Relaxed point defects in HfO2 (Pnma)

Each is one defect in a periodic cell, named by the atoms that it adds and removes. Nearby atoms may have rearranged, and its site needn't be the most stable one. Unless it was free, the lattice is the bulk crystal's, which may come from another functional.

Ti in place of one Hf atom (Hf31O64Ti, charge +2), loosely relaxed in HSE06:
96
Lattice="5.541 -6.6335 6.4679 -5.541 -6.6335 6.4679 5.541 -6.6335 -6.4679" pbc="T T T"
O 5.703 -7.681 -4.278
Hf 4.258 -5.798 -3.95
Hf 4.136 -9.122 -3.938
O 7.584 -9.2 -3.722
O 3.72 -7.42 -2.649
O 5.44 -9.313 -2.194
O 2.643 -9.105 -0.979
O 2.62 -5.834 -0.976
Hf 4.289 -10.777 -0.802
O 0.715 -0.927 -0.634
O 0.78 -10.773 -0.468
O 6.382 -10.812 -0.455
Hf 4.055 -7.509 -0.547
O 6.194 -7.465 -0.533
O 0.739 -4.188 -0.456
O 0.754 -7.452 -0.422
Ti 1.355 -12.641 0.232
O 4.693 -12.423 0.463
O 4.761 -9.199 0.519
O 4.766 -5.802 0.535
Hf 6.917 -9.116 0.696
Hf 1.327 -2.526 0.735
Hf 6.939 -12.442 0.778
Hf 1.261 -9.09 0.764
Hf 1.311 -5.806 0.775
O 2.675 -14.088 0.858
O 8.491 -10.862 1.046
O 8.459 -14.099 1.084
O 2.965 -10.604 1.124
O 2.862 -7.461 1.11
O 2.843 -4.208 1.094
O 2.343 -11.75 1.745
O 5.681 -14.035 2.233
O 5.737 -10.901 2.218
O 0.089 -10.516 2.234
O 5.647 -7.549 2.174
O 0.098 -7.429 2.242
O 0.135 -4.208 2.195
Hf 4.301 -12.422 2.533
Hf 4.148 -15.751 2.626
Hf -1.388 -9.107 2.589
Hf 4.131 -9.132 2.584
Hf -1.411 -5.81 2.553
Hf 4.141 -5.802 2.573
O 7.569 -9.201 2.741
O 7.543 -15.691 2.807
O 7.63 -12.461 2.816
O 2.005 -9.049 2.786
O 2.009 -5.831 2.813
O 3.369 -13.952 3.602
O 3.473 -10.844 3.721
O -2.027 -4.146 3.693
O 0.396 -12.446 3.814
O -1.852 -10.855 3.819
O 3.603 -7.463 3.764
O -2.068 -7.446 3.759
Hf 1.431 -4.193 3.944
Hf 1.313 -14.285 3.968
Hf 6.985 -14.063 4.015
Hf 6.997 -10.816 4.003
Hf 1.341 -10.634 3.951
Hf 1.41 -7.446 4.011
O 5.42 -9.256 4.219
O 5.343 -15.614 4.317
O 5.428 -12.483 4.317
O -0.127 -8.966 4.323
O -0.168 -5.773 4.313
O 2.598 -15.706 5.401
O -2.923 -9.245 5.441
O 2.581 -9.092 5.43
O -2.949 -5.713 5.378
O 2.671 -12.432 5.491
O 2.674 -5.864 5.487
Hf 4.134 -14.072 5.733
Hf 4.186 -17.422 5.832
Hf 4.146 -10.81 5.768
Hf -1.372 -7.479 5.769
Hf 4.098 -7.5 5.811
Hf -1.476 -10.75 5.907
O 0.67 -10.771 5.944
O 0.759 -7.44 6.06
O 4.728 -9.158 6.942
O 4.895 -19.116 6.962
O 4.688 -15.713 6.953
O 4.704 -12.454 6.99
O -0.849 -9.07 7.033
Hf 1.392 -12.434 7.112
Hf 1.334 -9.125 7.214
O 2.798 -14.118 7.465
O 2.815 -10.72 7.471
O 0.113 -10.664 8.703
O 1.969 -12.43 9.16
Hf 1.346 -14.146 10.281
O -1.959 -10.801 10.262
Hf 1.401 -10.77 10.389
O -0.051 -12.412 10.688

Ti in place of one Hf atom (Hf31O64Ti), loosely relaxed in HSE06:
96
Lattice="5.541 -6.6335 6.4679 -5.541 -6.6335 6.4679 5.541 -6.6335 -6.4679" pbc="T T T"
O 5.601 -7.555 -4.206
Hf 4.151 -9.122 -3.92
Hf 4.177 -5.804 -3.929
O 7.549 -9.118 -3.743
O 3.532 -7.464 -2.713
O 5.42 -9.168 -2.191
O 2.653 -9.138 -1.009
O 2.653 -5.802 -1.01
Hf 4.18 -10.775 -0.701
Hf 4.141 -7.47 -0.676
O 0.8 -10.825 -0.477
O 6.337 -10.785 -0.49
O 0.771 -7.464 -0.498
O 0.771 -4.143 -0.499
O 4.791 -12.436 0.478
O 4.762 -9.133 0.507
O 4.772 -5.804 0.495
Ti 1.456 -12.433 0.564
Hf 6.944 -12.436 0.7
Hf 1.376 -9.142 0.691
Hf 6.927 -9.121 0.683
Hf 1.374 -5.802 0.69
Hf 1.376 -2.467 0.69
O 8.455 -14.08 1.035
O 2.882 -14.036 0.997
O 2.878 -10.846 0.993
O 8.455 -10.791 1.036
O 2.881 -7.458 1.028
O 2.883 -4.144 1.027
O 5.649 -14.103 2.217
O 5.65 -10.769 2.217
O 0.109 -7.453 2.214
O 5.65 -7.469 2.216
O 0.108 -4.155 2.214
O 0.061 -10.685 2.26
Hf 4.098 -12.438 2.493
Hf -1.39 -9.12 2.547
Hf -1.39 -5.802 2.535
Hf 4.147 -5.804 2.543
Hf 4.161 -15.76 2.556
O 1.917 -12.439 2.628
Hf 4.163 -9.114 2.561
O 7.535 -15.753 2.734
O 7.548 -12.438 2.741
O 2.011 -9.123 2.724
O 7.536 -9.12 2.737
O 1.999 -5.803 2.744
O 3.518 -14.08 3.709
O 3.519 -10.796 3.71
O 3.542 -7.456 3.739
O -2.008 -7.446 3.733
O -2.01 -4.161 3.734
O -2.008 -10.777 3.754
Hf 1.367 -14.093 3.903
Hf 6.927 -14.088 3.922
Hf 1.369 -10.783 3.9
Hf 6.929 -10.788 3.922
Hf 1.393 -7.468 3.921
Hf 1.391 -4.14 3.921
O -0.101 -12.437 4.236
O 5.411 -12.438 4.242
O 5.421 -15.769 4.274
O -0.118 -9.073 4.276
O 5.423 -9.106 4.277
O -0.112 -5.804 4.262
O 2.666 -15.758 5.445
O 2.642 -12.439 5.425
O 2.667 -9.116 5.445
O -2.91 -5.806 5.438
O -2.888 -9.102 5.456
O 2.716 -5.801 5.486
Hf 4.181 -17.421 5.793
Hf 4.154 -14.098 5.764
Hf -1.398 -10.774 5.792
Hf 4.155 -10.776 5.765
Hf -1.36 -7.466 5.769
Hf 4.183 -7.451 5.793
O 0.756 -14.104 5.962
O 0.758 -10.772 5.959
O 0.798 -7.454 5.978
O -4.739 -7.416 5.995
O 4.885 -19.069 7.005
O 4.78 -15.752 6.953
O 4.762 -12.438 6.953
O -0.775 -9.11 6.971
O 4.779 -9.121 6.953
Hf 1.381 -12.437 7.137
Hf 1.388 -9.122 7.149
O 2.878 -14.098 7.478
O 2.878 -10.777 7.476
O 0.108 -10.775 8.683
O 1.992 -12.438 9.192
O -1.999 -10.784 10.207
Hf 1.396 -14.092 10.389
Hf 1.395 -10.781 10.385
O -0.113 -12.438 10.723

Ti in place of one Hf atom (Hf31O64Ti, charge -1, atomic moments summing to 0.9 μB), loosely relaxed in HSE06:
96
Lattice="5.541 -6.6335 6.4679 -5.541 -6.6335 6.4679 5.541 -6.6335 -6.4679" pbc="T T T"
O 5.576 -7.566 -4.185
Hf 4.144 -9.127 -3.915
Hf 4.177 -5.806 -3.932
O 7.526 -9.124 -3.729
O 3.518 -7.467 -2.712
O 5.399 -9.187 -2.175
O 2.669 -9.131 -1.007
O 2.657 -5.801 -0.998
Hf 4.196 -10.76 -0.705
Hf 4.145 -7.464 -0.682
O 0.781 -10.777 -0.519
O 6.337 -10.787 -0.488
O 0.778 -7.463 -0.494
O 0.778 -4.141 -0.493
Ti 1.551 -12.425 0.535
O 4.783 -12.437 0.476
O 10.328 -12.438 0.54
O 4.796 -9.109 0.496
O 4.775 -5.804 0.502
Hf 6.922 -12.437 0.711
Hf 1.379 -9.149 0.683
Hf 6.935 -9.116 0.679
Hf 1.372 -5.8 0.698
Hf 1.382 -2.452 0.68
O 2.95 -14.132 1.038
O 8.429 -14.104 1.034
O 2.945 -10.751 1.036
O 8.429 -10.769 1.033
O 2.889 -7.469 1.033
O 2.893 -4.133 1.034
O 5.653 -14.081 2.199
O 5.653 -10.793 2.2
O 5.646 -7.466 2.218
O 0.109 -7.44 2.219
O 0.104 -4.17 2.222
O 0.045 -10.678 2.273
Hf 4.139 -15.742 2.524
Hf 4.082 -12.438 2.488
Hf 4.142 -9.131 2.529
Hf -1.392 -5.804 2.541
Hf -1.395 -9.117 2.55
Hf 4.152 -5.802 2.55
O 7.528 -15.753 2.732
O 1.921 -12.44 2.699
O 7.552 -12.437 2.74
O 1.99 -9.117 2.738
O 7.53 -9.123 2.733
O 2.007 -5.803 2.746
O 3.515 -14.081 3.71
O 3.516 -10.795 3.711
O -2.018 -7.451 3.728
O 3.55 -7.466 3.74
O -2.023 -4.16 3.732
O -2.019 -10.775 3.752
Hf 1.37 -14.09 3.9
Hf 6.913 -14.089 3.914
Hf 1.372 -10.786 3.898
Hf 6.916 -10.786 3.916
Hf 1.4 -7.465 3.929
Hf 1.397 -4.143 3.929
O 5.418 -15.717 4.243
O 5.41 -12.437 4.246
O 5.419 -9.156 4.245
O -0.125 -12.436 4.251
O -0.137 -9.059 4.289
O -0.112 -5.805 4.263
O 2.661 -15.749 5.444
O 2.665 -12.438 5.446
O 2.664 -9.125 5.444
O -2.831 -5.81 5.441
O -2.871 -9.111 5.456
O 2.679 -5.804 5.466
Hf 4.177 -17.432 5.806
Hf 4.161 -14.099 5.754
Hf -1.393 -10.779 5.784
Hf 4.163 -10.775 5.755
Hf -1.344 -7.482 5.763
Hf 4.18 -7.442 5.807
O -4.756 -7.46 5.949
O 0.767 -14.089 5.952
O 0.77 -10.786 5.951
O 0.798 -7.454 5.979
O 4.773 -15.748 6.956
O 4.767 -12.438 6.954
O -0.741 -9.134 6.96
O 4.774 -9.124 6.958
Hf 1.386 -12.437 7.141
Hf 1.396 -9.126 7.146
O 2.88 -14.094 7.48
O 2.882 -10.781 7.48
O 0.104 -10.776 8.684
O 1.986 -12.437 9.197
O -1.993 -10.773 10.208
Hf 1.382 -14.103 10.383
Hf 1.377 -10.771 10.381
O -0.117 -12.436 10.726

Ti in place of one Hf atom (Hf31O64Ti, charge -2, atomic moments summing to 1.8 μB), loosely relaxed in HSE06:
96
Lattice="5.541 -6.6335 6.4679 -5.541 -6.6335 6.4679 5.541 -6.6335 -6.4679" pbc="T T T"
O 5.545 -7.554 -4.156
Hf 4.141 -9.118 -3.917
Hf 4.179 -5.804 -3.934
O 7.507 -9.122 -3.717
O 3.497 -7.467 -2.704
O 5.392 -9.19 -2.167
O 2.683 -9.142 -1.009
O 2.657 -5.803 -0.979
Hf 4.189 -10.775 -0.714
Hf 4.154 -7.46 -0.688
O 0.77 -10.746 -0.553
O 6.336 -10.789 -0.492
O 0.785 -7.473 -0.492
O 0.785 -4.134 -0.491
O 4.782 -12.438 0.48
O 10.286 -12.437 0.528
O 4.82 -9.097 0.484
O 4.776 -5.804 0.506
Ti 1.564 -12.436 0.567
Hf 6.915 -12.437 0.712
Hf 1.392 -9.181 0.674
Hf 6.936 -9.118 0.679
Hf 1.369 -5.804 0.701
Hf 1.39 -2.424 0.675
O 8.417 -14.109 1.032
O 8.417 -10.764 1.031
O 2.902 -7.488 1.038
O 2.902 -4.118 1.036
O 3 -14.195 1.074
O 3 -10.681 1.072
O 5.654 -14.072 2.192
O 5.654 -10.802 2.192
O 5.647 -7.459 2.222
O 0.107 -7.43 2.221
O 0.107 -4.179 2.222
O 0.004 -10.688 2.312
Hf 4.126 -15.733 2.5
Hf 4.058 -12.436 2.477
Hf -1.4 -9.125 2.55
Hf 4.127 -9.142 2.502
Hf -1.389 -5.803 2.543
Hf 4.16 -5.804 2.553
O 7.523 -15.752 2.731
O 7.551 -12.437 2.737
O 1.967 -9.12 2.75
O 7.523 -9.122 2.732
O 2.017 -5.803 2.734
O 1.931 -12.437 2.762
O 3.515 -14.086 3.716
O 3.515 -10.789 3.717
O -2.013 -7.465 3.705
O 3.547 -7.474 3.736
O -2.015 -4.142 3.708
O -2.043 -10.774 3.764
Hf 1.366 -14.083 3.902
Hf 6.9 -14.087 3.909
Hf 1.366 -10.792 3.901
Hf 6.901 -10.787 3.909
Hf 1.397 -7.458 3.927
Hf 1.398 -4.15 3.929
O 5.411 -15.695 4.227
O 5.411 -9.18 4.228
O -0.151 -12.438 4.276
O 5.407 -12.437 4.252
O -0.148 -9.052 4.3
O -0.103 -5.804 4.257
O 2.666 -15.751 5.448
O 2.666 -9.123 5.448
O -2.754 -5.807 5.384
O 2.659 -5.803 5.45
O 2.679 -12.438 5.462
O -2.86 -9.096 5.457
Hf 4.183 -17.441 5.804
Hf 4.168 -14.1 5.751
Hf -1.386 -10.781 5.779
Hf 4.168 -10.774 5.752
Hf -1.353 -7.465 5.753
Hf 4.183 -7.435 5.804
O 0.779 -10.791 5.95
O -4.772 -7.494 5.916
O 0.779 -14.084 5.95
O 0.796 -7.451 5.975
O 4.77 -15.753 6.962
O 4.774 -12.438 6.954
O -0.721 -9.144 6.95
O 4.769 -9.122 6.963
Hf 1.388 -12.437 7.146
Hf 1.395 -9.123 7.145
O 2.883 -14.095 7.48
O 2.882 -10.78 7.479
O 0.106 -10.781 8.688
O 1.991 -12.438 9.193
O -1.993 -10.767 10.204
Hf 1.387 -14.097 10.389
Hf 1.385 -10.777 10.386
O -0.119 -12.437 10.725

Ti in place of one Hf atom (Hf31O64Ti, charge +1, atomic moments summing to 0.9 μB), loosely relaxed in HSE06:
96
Lattice="5.541 -6.6335 6.4679 -5.541 -6.6335 6.4679 5.541 -6.6335 -6.4679" pbc="T T T"
O 5.578 -7.578 -4.17
Hf 4.147 -9.132 -3.909
Hf 4.167 -5.814 -3.861
O 7.548 -9.113 -3.755
O 3.523 -7.472 -2.701
O 5.414 -9.201 -2.174
O 2.682 -9.144 -0.993
O 2.662 -5.794 -1.014
Hf 4.208 -10.773 -0.719
Hf 4.135 -7.467 -0.661
O 0.821 -10.814 -0.472
O 6.363 -10.797 -0.494
O 0.794 -7.461 -0.51
O 0.771 -4.141 -0.508
O 4.816 -12.444 0.452
O 4.762 -9.139 0.521
O 4.761 -5.802 0.509
Ti 1.496 -12.433 0.565
Hf 6.943 -12.462 0.686
Hf 1.403 -9.114 0.681
Hf 6.918 -9.125 0.651
Hf 1.374 -5.797 0.683
Hf 1.354 -2.465 0.694
O 8.425 -14.102 1.009
O 2.871 -13.98 1.011
O 2.89 -10.921 0.973
O 8.468 -10.698 1.049
O 2.874 -7.449 1.031
O 2.869 -4.134 1.015
O 5.665 -14.116 2.168
O 5.642 -10.797 2.212
O 0.12 -7.466 2.185
O 5.623 -7.432 2.245
O 0.112 -4.151 2.191
O 0.032 -10.577 2.363
Hf -1.51 -9.083 2.442
Hf 4.098 -12.437 2.464
Hf -1.386 -5.797 2.531
Hf 4.156 -15.765 2.55
O 1.881 -12.416 2.644
Hf 4.197 -9.105 2.582
Hf 4.148 -5.805 2.559
O 7.535 -15.76 2.738
O 7.561 -12.441 2.716
O 2.067 -9.164 2.705
O 7.472 -9.097 2.732
O 2.002 -5.803 2.742
O 3.515 -14.068 3.684
O 3.575 -10.817 3.719
O -2.054 -10.745 3.745
O -1.969 -7.477 3.726
O -2.018 -4.167 3.735
Hf 1.396 -7.492 3.848
O 3.523 -7.454 3.768
Hf 1.37 -14.103 3.905
Hf 6.916 -14.089 3.901
Hf 6.905 -10.794 3.909
Hf 1.388 -4.136 3.904
Hf 1.476 -10.824 3.991
O -0.046 -9.25 4.132
O 5.43 -12.481 4.224
O -0.107 -5.778 4.241
O 5.414 -15.749 4.27
O -0.11 -12.416 4.264
O 5.426 -9.094 4.294
O 2.664 -15.726 5.418
O 2.614 -12.423 5.416
O 2.661 -9.189 5.44
O -2.914 -5.845 5.411
O -2.909 -9.048 5.461
O 2.763 -5.784 5.543
Hf 4.178 -14.098 5.729
Hf 4.199 -17.417 5.786
Hf -1.411 -10.793 5.781
Hf 4.167 -10.774 5.791
Hf -1.404 -7.439 5.788
Hf 4.176 -7.434 5.81
O 0.774 -7.51 5.88
O 0.749 -14.1 5.965
O 0.747 -10.779 5.997
O -4.771 -7.396 6.023
O 4.807 -15.751 6.922
O 4.76 -12.449 6.943
O -0.799 -9.108 6.943
O 4.765 -9.117 6.961
O 4.918 -19 7.111
Hf 1.364 -12.444 7.158
Hf 1.371 -9.129 7.156
O 2.905 -14.134 7.483
O 2.881 -10.804 7.497
O 0.108 -10.771 8.684
O 1.995 -12.457 9.203
O -2.003 -10.779 10.206
Hf 1.395 -14.088 10.423
Hf 1.394 -10.787 10.383
O -0.128 -12.418 10.756
